Relaxed surfaces of As2Te3 (Cmc21)

Miller indices refer to the conventional cell with roughly a = 12.0 Å, b = 6.9 Å, c = 8.2 Å. A slab's termination, or an adsorbate's site, needn't be the most stable one. Unless it was free, the lattice is the bulk crystal's, which may come from another functional.

A (001) slab (8 As and 12 Te atoms), relaxed in r2SCAN+D4 with the first 10 atoms held:
20
Lattice="6.8381 0 0 -3.4191 5.9898 0 0 0 28.8684" pbc="T T F"
Te 3.887 0 11.465
Te 0.155 2.065 11.807
Te 3.574 3.925 11.807
As 4.699 1.926 13.068
As 1.28 4.064 13.068
Te 2.951 0 15.801
Te -0.155 2.065 16.142
Te 3.264 3.925 16.142
As 2.14 1.926 17.403
As -1.28 4.064 17.403
Te 3.023 0 7.189
Te -0.098 2.127 7.373
Te 3.321 3.863 7.373
As 2.148 1.949 8.702
As -1.271 4.041 8.702
Te 3.954 0 20.183
Te 0.177 2.093 20.518
Te 3.596 3.897 20.518
As 4.736 1.915 21.791
As 1.317 4.074 21.791
